Relaxed point defects in Na2CaCu2Ge2Se6 (C2)

Each is one defect in a periodic cell, named by the atoms that it adds and removes. Nearby atoms may have rearranged, and its site needn't be the most stable one. Unless it was free, the lattice is the bulk crystal's, which may come from another functional.

One Cu vacancy (Ca4Cu7Ge8Na8Se24, charge -3), relaxed in r2SCAN+rVV10:
51
Lattice="-5.607 -5.8892 7.7955 -5.607 5.8892 7.7955 -7.9986 -5.8892 -7.831" pbc="T T T"
Ge -7.989 -5.982 -6.651
Na -9.019 -3.925 -4.001
Se -11.079 -3.925 -2.052
Se -11.371 -7.925 -1.976
Se -7.946 -6.09 -2.011
Se -7.984 -2.023 -1.94
Cu -6.85 -4.063 -1.462
Ge -10.209 -5.944 -1.273
Ca -10.246 -2.042 -0.057
Ca -3.445 -2.059 0.041
Ca -13.554 -7.697 0.063
Ge -10.2 -6.032 1.192
Ge -6.804 -0.1 1.187
Cu -6.745 -4.063 1.307
Se -12.638 -2.214 1.636
Se -12.468 -9.886 1.849
Se -9.07 -4.008 1.807
Se -8.96 -7.946 1.915
Se -9.065 -0.146 1.944
Se -5.693 -2.035 1.975
Se -2.235 -0.119 1.999
Se -12.322 -6.06 2.161
Na -4.511 -4.031 3.82
Na -11.374 -3.928 3.817
Na -14.728 -2.245 3.786
Na -11.177 -8.093 3.939
Na -8.11 -2.193 3.9
Na -7.748 1.876 4.091
Se -10.132 -6.072 5.835
Se -17.046 -6.01 5.781
Se -10.436 -2.261 5.832
Se -13.593 -4.008 5.929
Se -6.719 -3.778 5.957
Se -10.142 1.928 5.972
Se -6.729 3.882 6.012
Ge -8.719 -0.205 6.07
Cu -15.892 -4.051 6.358
Cu -9.027 -4.047 6.352
Se -6.194 0.534 6.431
Ge -12.4 -5.984 6.546
Ca -12.388 -2.046 7.772
Cu -6.208 2.36 7.984
Ge -8.978 -0.115 8.605
Cu -15.765 -4.013 9.182
Cu -8.981 -4.02 9.17
Se -7.964 1.832 9.635
Se -11.308 -4.011 9.707
Se -7.877 -2.003 9.686
Se -11.189 -0.156 9.656
Na -10.103 -2.146 11.702
Ge -11.321 0.026 14.357

One Ge vacancy (Ca4Cu8Ge7Na8Se24, charge +2), loosely relaxed in r2SCAN+rVV10:
51
Lattice="-5.607 -5.8892 7.7955 -5.607 5.8892 7.7955 -7.9986 -5.8892 -7.831" pbc="T T T"
Se -8.177 -6.021 -6.47
Na -9.115 -3.853 -3.914
Se -8.006 -6.036 -2.036
Se -7.966 -2.034 -1.96
Se -11.403 -7.933 -1.93
Se -11.311 -3.993 -1.909
Cu -6.872 -4.048 -1.438
Ge -10.24 -5.993 -1.227
Ca -3.639 -2.198 -0.082
Ca -10.108 -2.058 -0.017
Ge -10.231 -5.966 1.209
Ge -6.808 -0.059 1.225
Cu -13.62 -3.992 1.364
Cu -6.815 -3.968 1.472
Se -12.489 -9.909 1.786
Se -12.422 -2.052 1.844
Se -9.143 -7.925 2
Se -12.494 -5.976 1.986
Se -9.145 -3.987 1.956
Se -5.647 -1.982 1.997
Se -9.055 -0.137 2.006
Na -11.365 -8.028 3.888
Na -4.517 -3.966 3.947
Na -7.916 -2.136 3.925
Na -7.892 1.958 3.89
Na -11.346 -3.995 3.973
Na -14.687 -2.24 3.956
Se -10.206 -6.12 5.772
Se -6.801 -0.15 5.792
Se -10.186 1.781 5.771
Se -16.996 -6.057 5.907
Se -13.553 -3.994 5.948
Se -6.674 -4.012 6.036
Se -10.181 -2.155 6.094
Se -6.802 3.786 6.077
Cu -8.972 -4.206 6.174
Cu -15.872 -4.037 6.418
Cu -5.609 1.792 6.416
Ge -12.439 -5.986 6.598
Ge -9.026 -0.098 6.611
Ca -5.648 -1.926 7.816
Ca -12.574 -1.996 7.88
Cu -9.609 -3.007 8.305
Ge -9.032 -0.025 9.039
Cu -15.797 -4.048 9.16
Se -11.278 -3.996 9.718
Se -7.946 -2.027 9.7
Se -7.933 1.98 9.712
Se -11.286 -0.079 9.802
Na -10.158 -2.152 11.712
Ge -11.238 -0.148 14.41

One Ge vacancy (Ca4Cu8Ge7Na8Se24, charge -2), relaxed in r2SCAN+rVV10:
51
Lattice="-5.607 -5.8892 7.7955 -5.607 5.8892 7.7955 -7.9986 -5.8892 -7.831" pbc="T T T"
Na -9.019 -4.152 -4.186
Se -11.327 -7.917 -2.005
Se -7.944 -6.038 -2.023
Se -11.281 -3.982 -1.958
Se -8.004 -2.039 -2.007
Cu -6.834 -4.014 -1.499
Ge -10.208 -5.971 -1.264
Ca -3.41 -1.997 -0.08
Ca -10.196 -1.997 -0.004
Ge -10.19 -5.98 1.175
Ge -6.779 -0.097 1.189
Cu -13.595 -3.988 1.305
Cu -6.771 -4.007 1.408
Se -12.525 -10.023 1.542
Se -2.094 -0.063 1.545
Se -12.582 -1.902 1.561
Se -9.043 -7.948 1.876
Se -12.449 -5.993 1.924
Se -9.088 -3.981 1.882
Se -5.597 -2.035 1.926
Se -8.999 -0.128 2.015
Na -14.722 -1.919 3.605
Na -11.437 -8.152 3.688
Na -11.42 -3.734 3.694
Na -7.768 -2.262 4.024
Na -7.795 2.144 4.014
Na -4.579 -4.153 4.1
Se -10.208 -6.024 5.692
Se -13.512 -3.976 5.822
Se -10.164 -2.064 5.841
Se -6.758 -0.106 5.788
Se -10.125 1.903 5.832
Se -17.112 -5.963 6.155
Se -6.681 -4.14 6.167
Se -6.632 3.982 6.151
Cu -9.003 -4.077 6.368
Cu -15.812 -4.045 6.383
Cu -5.614 1.898 6.402
Ge -12.425 -5.989 6.519
Ge -9.017 -0.092 6.538
Ca -12.41 -2.053 7.754
Ca -5.607 -2.037 7.772
Ge -5.599 5.815 7.766
Ge -9 -0.077 8.975
Cu -15.808 -4.068 9.132
Cu -9.008 -4.038 9.125
Se -11.31 -3.969 9.687
Se -7.884 -2.023 9.72
Se -11.265 -0.142 9.731
Se -7.93 1.914 9.673
Na -10.103 -1.925 11.897

One Ge vacancy (Ca4Cu8Ge7Na8Se24, charge -4), relaxed in r2SCAN+rVV10:
51
Lattice="-5.607 -5.8892 7.7955 -5.607 5.8892 7.7955 -7.9986 -5.8892 -7.831" pbc="T T T"
Na -9.013 -4.148 -4.176
Se -11.322 -7.946 -1.987
Se -7.965 -6.036 -2.007
Se -11.292 -3.958 -1.964
Se -8.017 -2.07 -1.948
Cu -6.823 -4.036 -1.455
Ge -10.242 -5.964 -1.273
Ca -3.262 -1.926 -0.087
Ca -10.345 -1.922 0.007
Ge -10.212 -5.963 1.158
Ge -6.793 -0.12 1.186
Cu -13.571 -3.99 1.327
Cu -6.778 -4.03 1.376
Se -12.44 -9.969 1.767
Se -9.093 -3.949 1.814
Se -12.516 -1.968 1.803
Se -2.244 -0.063 1.761
Se -8.99 -7.871 1.887
Se -12.474 -6.038 1.869
Se -5.587 -2.062 1.87
Se -9.015 -0.133 2.011
Na -14.73 -1.914 3.629
Na -11.437 -8.118 3.722
Na -11.378 -3.799 3.681
Na -7.77 -2.219 4.002
Na -7.833 2.069 4.023
Na -4.582 -4.152 4.079
Se -10.199 -6.027 5.702
Se -13.429 -3.967 5.824
Se -10.205 -1.999 5.834
Se -16.96 -5.964 5.926
Se -6.751 -4.075 5.939
Se -6.733 -0.144 5.857
Se -10.115 1.934 5.903
Se -6.7 3.922 5.895
Cu -15.729 -4.042 6.332
Cu -9.051 -4.023 6.315
Cu -5.634 1.905 6.382
Ge -12.42 -6.014 6.528
Ge -8.998 -0.08 6.565
Ge -5.599 5.8 7.742
Ca -5.601 -2.236 7.779
Ca -12.409 -2.032 7.751
Ge -8.974 -0.074 8.994
Cu -15.747 -3.995 9.193
Cu -9.105 -4.046 9.174
Se -11.395 -3.96 9.684
Se -7.896 -2.061 9.693
Se -11.253 -0.149 9.719
Se -7.914 1.928 9.679
Na -10.099 -1.933 11.856

One Ge vacancy (Ca4Cu8Ge7Na8Se24, charge +1, atomic moments summing to 0.7 μB), loosely relaxed in r2SCAN+rVV10:
51
Lattice="-5.607 -5.8892 7.7955 -5.607 5.8892 7.7955 -7.9986 -5.8892 -7.831" pbc="T T T"
Se -8.043 -6.065 -6.391
Na -9.062 -3.882 -3.972
Se -11.38 -7.911 -1.975
Se -7.989 -6.032 -2.03
Se -11.291 -3.984 -1.936
Se -8.004 -2.042 -1.931
Cu -6.87 -4.037 -1.417
Ge -10.23 -5.982 -1.228
Ca -3.527 -2.119 -0.042
Ca -10.184 -2.029 0.019
Ge -10.197 -5.963 1.216
Ge -6.833 -0.058 1.225
Cu -13.746 -4.261 1.348
Cu -6.785 -3.972 1.452
Se -12.496 -9.65 1.785
Se -12.485 -2.378 1.767
Se -9.108 -3.965 1.929
Se -9.05 -7.865 2.03
Se -12.439 -6.068 2.024
Se -5.635 -1.977 1.979
Se -9.086 -0.09 2.012
Na -11.35 -8.058 3.904
Na -11.358 -3.996 3.931
Na -14.629 -2.229 3.88
Na -7.91 -2.122 3.906
Na -7.9 1.973 3.891
Na -4.56 -4.012 3.973
Se -10.221 -6.116 5.787
Se -6.814 -0.105 5.781
Se -10.174 1.85 5.841
Se -17.025 -6.036 5.917
Se -13.574 -4.009 5.929
Se -6.68 -4.016 6.042
Se -6.778 3.83 6.03
Cu -8.98 -4.196 6.149
Se -10.189 -2.137 6.059
Cu -15.893 -4.024 6.447
Cu -5.594 1.827 6.42
Ge -12.464 -5.997 6.598
Ge -9.041 -0.077 6.605
Ca -5.641 -1.893 7.779
Ca -12.58 -2.026 7.851
Cu -9.63 -3.007 8.267
Ge -9.078 -0.06 9.031
Cu -15.808 -3.958 9.235
Se -11.268 -4.006 9.71
Se -7.958 -2.043 9.668
Se -8 1.93 9.732
Se -11.322 -0.115 9.784
Na -10.146 -2.12 11.729
Ge -11.242 -0.13 14.565

One Ge vacancy (Ca4Cu8Ge7Na8Se24, charge -1, atomic moments summing to 0.8 μB), relaxed in r2SCAN+rVV10:
51
Lattice="-5.607 -5.8892 7.7955 -5.607 5.8892 7.7955 -7.9986 -5.8892 -7.831" pbc="T T T"
Na -9.034 -4.125 -4.15
Se -11.322 -7.897 -2.012
Se -7.938 -6.032 -2.024
Se -11.284 -3.985 -1.958
Se -8.016 -2.043 -1.997
Cu -6.827 -4.009 -1.501
Ge -10.195 -5.96 -1.254
Ca -3.4 -2.027 -0.096
Ca -10.208 -2.014 0.008
Ge -10.191 -5.979 1.183
Ge -6.769 -0.101 1.189
Cu -13.59 -3.975 1.302
Cu -6.773 -4.001 1.411
Se -12.553 -10.025 1.524
Se -12.6 -1.886 1.58
Se -2.092 -0.053 1.551
Se -9.076 -7.982 1.86
Se -12.453 -5.984 1.93
Se -9.087 -3.991 1.895
Se -5.587 -2.034 1.916
Se -8.993 -0.131 2.021
Na -14.738 -1.927 3.633
Na -11.446 -8.142 3.699
Na -11.416 -3.748 3.705
Na -7.768 -2.253 4.005
Na -7.794 2.149 4.002
Na -4.574 -4.119 4.061
Se -10.222 -6.029 5.684
Se -13.542 -3.986 5.83
Se -6.754 -0.1 5.775
Se -10.122 1.884 5.81
Se -10.127 -2.107 5.854
Se -17.129 -5.934 6.15
Se -6.607 4 6.144
Se -6.655 -4.139 6.191
Cu -8.974 -4.128 6.378
Cu -15.843 -4.031 6.415
Cu -5.62 1.906 6.408
Ge -12.443 -5.997 6.527
Ge -9.011 -0.099 6.532
Ca -12.408 -2.053 7.756
Ca -5.6 -1.992 7.771
Ge -5.607 5.799 7.787
Ge -9.014 -0.07 8.969
Cu -15.839 -4.11 9.124
Cu -8.967 -4.021 9.082
Se -11.27 -3.982 9.678
Se -7.88 -2.002 9.721
Se -11.272 -0.138 9.732
Se -7.927 1.906 9.674
Na -10.083 -1.929 11.867

One Ge vacancy (Ca4Cu8Ge7Na8Se24, charge -3, atomic moments summing to 0.7 μB), relaxed in r2SCAN+rVV10:
51
Lattice="-5.607 -5.8892 7.7955 -5.607 5.8892 7.7955 -7.9986 -5.8892 -7.831" pbc="T T T"
Na -9.019 -4.156 -4.182
Se -11.324 -7.929 -1.998
Se -7.952 -6.038 -2.018
Se -11.284 -3.973 -1.962
Se -8.015 -2.051 -1.983
Cu -6.832 -4.021 -1.496
Ge -10.222 -5.968 -1.268
Ca -3.338 -1.964 -0.091
Ca -10.265 -1.964 0.007
Ge -10.197 -5.971 1.167
Ge -6.79 -0.108 1.186
Cu -13.585 -3.994 1.312
Cu -6.772 -4.016 1.404
Se -2.173 -0.061 1.648
Se -12.487 -9.988 1.654
Se -12.549 -1.943 1.684
Se -9.021 -7.915 1.876
Se -12.459 -6.017 1.896
Se -9.088 -3.966 1.855
Se -5.589 -2.046 1.895
Se -9.007 -0.133 2.019
Na -14.723 -1.923 3.617
Na -11.442 -8.139 3.694
Na -11.4 -3.759 3.687
Na -7.764 -2.251 4.017
Na -7.814 2.125 4.028
Na -4.577 -4.154 4.095
Se -10.203 -6.026 5.69
Se -13.467 -3.972 5.822
Se -10.185 -2.03 5.836
Se -6.75 -0.13 5.817
Se -10.123 1.92 5.86
Se -6.663 3.94 6.029
Se -17.035 -5.954 6.058
Se -6.718 -4.099 6.056
Cu -9.029 -4.05 6.348
Cu -15.765 -4.039 6.366
Cu -5.621 1.891 6.395
Ge -12.419 -6.003 6.521
Ge -9.01 -0.084 6.549
Ca -5.606 -2.129 7.772
Ca -12.408 -2.043 7.753
Ge -5.602 5.814 7.769
Ge -8.988 -0.078 8.983
Cu -15.783 -4.043 9.149
Cu -9.053 -4.035 9.137
Se -11.35 -3.967 9.688
Se -7.887 -2.038 9.711
Se -11.26 -0.146 9.728
Se -7.924 1.917 9.673
Na -10.101 -1.923 11.886

One Se vacancy (Ca4Cu8Ge8Na8Se23, charge +2), relaxed in r2SCAN+rVV10:
51
Lattice="-5.607 -5.8892 7.7955 -5.607 5.8892 7.7955 -7.9986 -5.8892 -7.831" pbc="T T T"
Na -9.275 -3.964 -3.83
Se -11.445 -7.894 -1.951
Se -8.008 -5.995 -2.032
Se -7.996 -1.982 -2.029
Se -11.376 -3.975 -1.814
Cu -6.918 -3.989 -1.417
Ge -10.236 -5.983 -1.218
Ca -10.144 -1.987 -0.014
Ca -3.535 -2.046 0.015
Ge -13.854 -0.515 0.998
Ge -10.137 -5.981 1.198
Ge -6.781 -0.119 1.24
Cu -13.56 -4.109 1.408
Cu -6.753 -4.038 1.424
Se -9.04 -7.933 1.94
Se -9.071 -3.965 1.864
Se -12.432 -2.055 1.945
Se -9.058 -0.016 1.937
Se -12.377 -6.05 2.025
Se -5.64 -2.035 2.01
Se -2.295 -0.142 2.045
Na -11.21 -8.008 3.905
Na -11.26 -4.019 3.918
Na -4.503 -3.916 3.893
Na -14.705 -2.176 3.94
Na -7.963 -2.112 3.865
Na -7.97 1.975 3.888
Se -17.001 -6.07 5.744
Se -6.862 -0.057 5.719
Se -10.174 -5.996 5.812
Se -10.213 -2.03 5.847
Se -10.205 1.894 5.935
Se -6.734 -3.88 5.99
Se -6.844 3.883 5.956
Se -13.58 -3.94 6.117
Cu -15.95 -4.035 6.166
Cu -9.047 -4.003 6.404
Cu -5.693 1.871 6.414
Ge -12.411 -6.01 6.609
Ge -9.08 -0.088 6.591
Ca -5.669 -1.732 7.725
Ca -12.347 -1.843 7.847
Cu -14.636 -3.959 8.329
Ge -8.964 -0.117 9.03
Cu -9.016 -4.043 9.128
Se -11.303 -3.98 9.653
Se -7.795 -2.1 9.709
Se -7.869 1.896 9.67
Se -11.185 -0.109 9.88
Na -10.144 -2.224 11.698
Ge -11.246 -0.012 14.253

One Se vacancy (Ca4Cu8Ge8Na8Se23, charge -2), loosely relaxed in r2SCAN+rVV10:
51
Lattice="-5.607 -5.8892 7.7955 -5.607 5.8892 7.7955 -7.9986 -5.8892 -7.831" pbc="T T T"
Na -9.068 -3.933 -4.091
Se -8.038 -6.025 -2.114
Se -7.981 -2.1 -1.969
Se -11.442 -7.928 -1.911
Se -11.529 -4.029 -1.615
Cu -6.82 -4.109 -1.418
Ge -10.231 -6.013 -1.175
Ca -10.194 -1.929 -0.099
Ca -3.238 -1.935 -0.082
Ca -13.66 -7.824 0.104
Cu -12.713 -4.384 0.41
Ge -6.725 -0.141 1.158
Ge -10.075 -6.054 1.272
Cu -6.871 -4.039 1.41
Ge -13.406 -0.509 1.458
Se -12.5 -9.936 1.734
Se -5.586 -2.118 1.848
Se -9.189 -3.889 1.873
Se -9.013 -0.169 1.938
Se -2.233 -0.026 1.924
Se -12.278 -6.026 2.079
Na -15.045 -2.155 3.722
Na -11.28 -8.227 3.838
Na -4.906 -4.239 3.938
Na -11.336 -3.871 3.9
Na -7.915 1.804 3.938
Na -7.893 -2.106 4.008
Se -10.205 -6.005 5.73
Se -17.056 -6.005 5.798
Se -13.57 -4.008 5.822
Se -6.832 -0.097 5.868
Se -10.144 -1.959 5.962
Se -10.109 1.894 5.973
Se -6.743 -3.943 6.128
Cu -15.877 -4.032 6.361
Cu -9.087 -4.021 6.445
Ge -12.44 -6.006 6.512
Cu -6.369 2.164 6.596
Ge -8.994 -0.034 6.946
Ca -12.439 -2.03 7.702
Se -6.795 2.328 9.026
Cu -15.801 -4.05 9.173
Cu -8.932 -3.874 9.163
Ge -8.917 0.373 9.452
Se -11.282 -4.005 9.616
Se -11.488 -0.213 9.642
Se -14.548 -2.131 9.729
Se -7.843 -1.878 9.83
Na -10.148 -2.085 11.639
Se -12.504 -1.737 13.276
Ge -11.29 -0.138 14.608

One Se vacancy (Ca4Cu8Ge8Na8Se23, charge +1, atomic moments summing to 0.6 μB), relaxed in r2SCAN+rVV10:
51
Lattice="-5.607 -5.8892 7.7955 -5.607 5.8892 7.7955 -7.9986 -5.8892 -7.831" pbc="T T T"
Ge -7.945 -5.861 -6.464
Na -9.299 -3.999 -3.856
Se -11.45 -7.906 -1.967
Se -8.006 -6.011 -2.039
Se -8.011 -2.019 -2.004
Se -11.385 -3.984 -1.825
Cu -6.883 -4.014 -1.44
Ge -10.245 -5.987 -1.237
Ca -10.209 -1.989 0.004
Ca -3.416 -1.974 -0.007
Ge -10.15 -5.983 1.179
Ge -6.769 -0.141 1.222
Cu -13.624 -4.108 1.345
Cu -6.742 -4.04 1.394
Se -9.058 -3.977 1.845
Se -9.089 -7.967 1.916
Se -12.5 -2.057 1.883
Se -9.042 -0.043 1.939
Se -12.4 -6.029 1.982
Se -5.599 -2.05 1.97
Se -2.263 -0.143 2.038
Na -11.266 -8.011 3.888
Na -4.559 -3.998 3.93
Na -11.29 -3.904 3.853
Na -7.915 -2.151 3.888
Na -14.712 -2.149 3.876
Na -7.929 1.968 3.889
Se -17.042 -6.09 5.776
Se -10.196 -5.984 5.768
Se -6.828 -0.094 5.753
Se -10.203 -2.029 5.859
Se -10.168 1.923 5.938
Se -6.816 3.893 5.891
Se -6.731 -3.958 5.971
Se -13.602 -3.963 6.098
Cu -15.977 -4.059 6.155
Cu -9.044 -4.013 6.416
Cu -5.716 1.886 6.426
Ge -12.421 -6.027 6.588
Ge -9.062 -0.08 6.577
Ca -5.678 -1.874 7.735
Ca -12.369 -1.877 7.828
Cu -14.655 -4 8.309
Ge -8.972 -0.109 9.01
Cu -9.002 -4.074 9.209
Se -11.313 -3.988 9.636
Se -7.819 -2.086 9.722
Se -7.911 1.91 9.686
Se -11.202 -0.126 9.837
Na -10.165 -2.19 11.71
Ge -11.258 -0.071 14.481

One Se vacancy (Ca4Cu8Ge8Na8Se23, charge -1, atomic moments summing to 0.7 μB), relaxed in r2SCAN+rVV10:
51
Lattice="-5.607 -5.8892 7.7955 -5.607 5.8892 7.7955 -7.9986 -5.8892 -7.831" pbc="T T T"
Na -9.005 -3.974 -4.073
Se -8.073 -5.977 -2.047
Se -7.993 -2.074 -1.98
Se -11.437 -7.902 -1.919
Se -11.643 -4.005 -1.491
Cu -6.823 -4.069 -1.415
Ge -10.281 -5.974 -1.132
Ca -10.19 -1.902 -0.083
Ca -3.313 -1.883 -0.098
Ca -13.634 -7.845 0.074
Cu -12.899 -4.472 0.491
Ge -6.737 -0.112 1.147
Ge -10.105 -6.038 1.3
Cu -6.848 -4.025 1.418
Ge -13.33 -0.48 1.417
Se -12.462 -9.946 1.722
Se -9.167 -3.894 1.867
Se -5.59 -2.079 1.856
Se -2.157 -0.074 1.92
Se -8.913 -7.967 1.951
Se -9.005 -0.142 1.951
Se -12.31 -6.057 2.133
Na -11.275 -8.232 3.845
Na -14.973 -2.135 3.773
Na -11.347 -3.875 3.869
Na -7.892 1.845 3.907
Na -4.793 -4.112 3.976
Na -7.888 -2.137 3.961
Se -6.892 4.138 5.537
Se -10.228 -6.001 5.7
Se -17.03 -5.98 5.771
Se -6.825 -0.101 5.805
Se -13.556 -3.95 5.857
Se -10.179 -2.005 5.882
Se -10.117 1.894 5.961
Se -6.742 -3.94 6.105
Cu -15.866 -4.004 6.357
Cu -9.078 -4.041 6.408
Ge -12.457 -5.977 6.501
Cu -6.49 2.143 6.685
Ge -9.011 -0.094 6.758
Ca -12.397 -1.972 7.74
Cu -8.908 -3.971 9.134
Se -7.07 2.169 9.098
Cu -15.753 -4.013 9.176
Ge -8.874 0.175 9.226
Se -11.25 -4 9.608
Se -11.352 -0.129 9.734
Se -7.832 -1.964 9.809
Na -10.114 -2.133 11.708
Ge -11.258 -0.113 14.586

One interstitial Ca atom (Ca5Cu8Ge8Na8Se24, charge +2), relaxed in r2SCAN+rVV10:
53
Lattice="-5.607 -5.8892 7.7955 -5.607 5.8892 7.7955 -7.9986 -5.8892 -7.831" pbc="T T T"
Ge -8.037 -5.968 -6.613
Na -9.148 -3.974 -3.937
Se -8.007 -6.006 -1.985
Se -8.039 -2.04 -1.956
Se -11.424 -7.908 -1.944
Se -11.343 -3.952 -1.887
Cu -6.868 -4.015 -1.43
Ge -10.262 -5.966 -1.258
Ca -10.238 -1.981 -0.013
Ca -3.463 -2.014 -0.006
Ge -10.324 -5.981 1.168
Ge -6.823 -0.077 1.175
Cu -13.609 -4.02 1.345
Cu -6.855 -4.003 1.363
Se -12.563 -9.844 1.811
Se -9.115 -7.915 1.935
Se -12.483 -2.021 1.866
Se -5.696 -2.027 1.9
Se -9.076 -0.128 1.948
Se -2.293 -0.113 1.947
Se -12.532 -6.022 1.984
Se -9.168 -4.006 1.959
Na -11.459 -8.073 3.876
Ca -7.957 -5.971 3.878
Na -11.475 -3.864 3.9
Na -4.435 -3.868 3.857
Na -14.754 -2.097 3.858
Na -7.957 -1.991 3.875
Na -7.956 1.797 3.878
Se -16.985 -6.027 5.73
Se -10.236 -5.988 5.814
Se -6.746 -4.009 5.797
Se -6.835 -0.128 5.808
Se -6.796 3.863 5.82
Se -13.601 -3.953 5.894
Se -10.22 -2.024 5.855
Se -10.165 1.921 5.887
Cu -5.655 1.825 6.342
Cu -15.91 -4.022 6.358
Cu -9.059 -3.998 6.394
Ge -12.543 -5.965 6.545
Ge -9.089 -0.075 6.58
Ca -12.447 -2.018 7.767
Ca -5.672 -1.983 7.77
Ge -8.975 -0.074 9.005
Cu -15.86 -4.064 9.209
Cu -9.041 -4.012 9.175
Se -11.352 -3.972 9.665
Se -7.872 -2.039 9.708
Se -11.282 -0.104 9.739
Se -7.918 1.937 9.66
Na -10.062 -2.194 11.668
Ge -11.193 -0.092 14.385

One interstitial Cu atom (Ca4Cu9Ge8Na8Se24, charge -1), relaxed in r2SCAN+rVV10:
53
Lattice="-5.607 -5.8892 7.7955 -5.607 5.8892 7.7955 -7.9986 -5.8892 -7.831" pbc="T T T"
Ge -7.955 -5.987 -6.574
Na -9.042 -4.095 -3.747
Se -7.306 -5.933 -2.017
Se -7.981 -2.031 -1.897
Se -11.68 -8.203 -1.833
Ge -10.397 -6.079 -1.845
Se -11.597 -3.894 -1.663
Cu -6.472 -3.773 -1.444
Cu -8.364 -4.847 -0.299
Ca -10.266 -2.013 0.048
Ca -3.373 -1.975 0.042
Ge -10.267 -6.161 0.761
Ge -6.797 -0.089 1.206
Cu -13.544 -4.022 1.285
Cu -6.705 -4.03 1.392
Se -9.066 -7.95 1.825
Se -9.106 -4.091 1.794
Se -12.512 -9.871 1.918
Se -12.402 -6.017 1.889
Se -5.619 -2.021 1.942
Se -12.452 -2.033 2.015
Se -9.032 -0.156 2.015
Se -2.213 -0.132 2.026
Na -11.269 -7.983 3.812
Na -11.324 -4.057 3.844
Na -7.809 1.944 3.808
Na -4.484 -4.018 3.919
Na -7.883 -2.203 3.888
Na -14.737 -2.117 3.953
Se -16.936 -6.064 5.81
Se -10.215 -6.068 5.806
Se -6.775 -0.171 5.819
Se -9.831 2.005 5.831
Se -6.877 3.985 5.826
Se -13.499 -3.915 5.915
Se -10.117 -2.139 5.864
Se -6.748 -3.996 5.99
Cu -15.791 -4.056 6.366
Cu -9.028 -4.139 6.428
Cu -5.914 1.933 6.453
Ge -12.457 -5.95 6.576
Ge -9.019 -0.133 6.553
Ca -12.348 -1.964 7.814
Ca -5.72 -2.015 7.895
Ge -8.996 -0.106 9.01
Cu -15.809 -4.079 9.193
Cu -8.944 -4.033 9.22
Se -11.266 -3.993 9.669
Se -7.866 1.895 9.663
Se -7.866 -2.029 9.846
Se -11.209 -0.141 9.873
Na -10.087 -2.208 11.809
Ge -11.192 -0.086 14.41

One interstitial Cu atom (Ca4Cu9Ge8Na8Se24, charge -3), relaxed in r2SCAN+rVV10:
53
Lattice="-5.607 -5.8892 7.7955 -5.607 5.8892 7.7955 -7.9986 -5.8892 -7.831" pbc="T T T"
Ge -7.992 -6.011 -6.606
Na -9.1 -4.003 -3.863
Se -7.94 -1.861 -2.057
Se -11.245 -4.043 -1.88
Se -11.62 -8.194 -1.763
Ge -10.072 -6.256 -1.694
Se -7.466 -5.416 -1.179
Cu -6.672 -3.157 -0.518
Ca -10.159 -2.17 -0.01
Ca -3.369 -2.089 -0.006
Ge -10.288 -6.098 0.832
Ge -6.837 -0.102 1.125
Cu -7.089 -4.824 1.21
Cu -13.732 -4.122 1.463
Se -5.871 -2.253 1.555
Se -9.117 -7.986 1.809
Se -12.517 -6.117 1.829
Se -12.617 -9.84 1.851
Se -9.309 -4.166 1.931
Se -12.503 -2.122 1.891
Se -9.091 -0.16 1.901
Se -2.259 -0.171 1.98
Na -7.752 1.961 3.687
Na -8.014 -2.287 3.758
Na -11.217 -8.042 3.87
Na -11.334 -3.924 3.93
Na -4.594 -3.849 3.941
Na -14.887 -2.252 3.857
Se -6.359 -0.296 5.068
Se -9.653 1.961 5.674
Se -10.18 -5.982 5.83
Se -10.029 -1.903 5.837
Se -16.898 -6.1 5.882
Se -6.777 -4.069 5.933
Se -6.734 3.765 5.946
Se -13.473 -3.728 5.977
Cu -5.592 1.706 6.079
Cu -15.768 -4.082 6.407
Cu -9.084 -3.969 6.389
Ge -12.449 -5.81 6.51
Ge -8.344 -0.072 6.541
Cu -10.813 0.62 7.201
Ca -5.931 -1.877 7.687
Ca -12.185 -1.903 8.006
Ge -9.497 -0.079 9.069
Cu -15.905 -4.08 9.151
Cu -8.897 -4.016 9.165
Se -11.215 -4.093 9.652
Se -7.997 -1.95 9.76
Se -8.063 1.853 9.771
Se -11.472 -0.235 10.557
Na -9.97 -2.261 11.824
Ge -11.186 -0.145 14.391

One interstitial Cu atom (Ca4Cu9Ge8Na8Se24, charge -2, atomic moments summing to 0.7 μB), relaxed in r2SCAN+rVV10:
53
Lattice="-5.607 -5.8892 7.7955 -5.607 5.8892 7.7955 -7.9986 -5.8892 -7.831" pbc="T T T"
Ge -7.993 -6.02 -6.618
Na -9.101 -3.921 -3.936
Se -7.968 -1.836 -2.091
Se -11.462 -8.109 -1.86
Se -11.215 -3.997 -1.908
Ge -10.112 -6.105 -1.388
Se -7.544 -5.52 -1.338
Cu -6.77 -3.201 -0.591
Ca -10.158 -2.112 -0.002
Ca -3.37 -2.09 -0.016
Ge -10.342 -6.079 1.066
Cu -7.165 -4.916 1.09
Ge -6.827 -0.146 1.114
Cu -13.725 -4.102 1.494
Se -5.911 -2.331 1.497
Se -12.589 -9.852 1.817
Se -9.11 -7.99 1.834
Se -12.569 -6.116 1.942
Se -12.49 -2.114 1.893
Se -9.069 -0.167 1.922
Se -9.289 -4.128 1.952
Se -2.247 -0.166 1.994
Na -7.763 1.924 3.723
Na -7.98 -2.27 3.787
Na -11.22 -8.072 3.897
Na -4.583 -3.85 3.898
Na -14.871 -2.228 3.871
Na -11.326 -3.855 3.977
Se -6.327 -0.301 5.127
Se -9.729 1.935 5.681
Se -16.918 -6.097 5.848
Se -10.157 -5.969 5.822
Se -10.026 -1.906 5.845
Se -6.72 -4.048 5.916
Se -6.736 3.76 5.917
Se -13.483 -3.754 5.992
Cu -5.567 1.727 6.096
Cu -15.786 -4.106 6.405
Cu -9.032 -3.958 6.39
Ge -12.428 -5.821 6.503
Ge -8.362 -0.074 6.543
Cu -10.885 0.612 7.221
Ca -5.837 -1.894 7.692
Ca -12.161 -1.977 7.996
Ge -9.475 -0.073 9.035
Cu -15.876 -4.092 9.163
Cu -8.904 -4.02 9.154
Se -11.212 -4.149 9.678
Se -7.989 -1.951 9.71
Se -8.056 1.854 9.76
Se -11.503 -0.23 10.49
Na -9.994 -2.243 11.763
Ge -11.195 -0.154 14.379
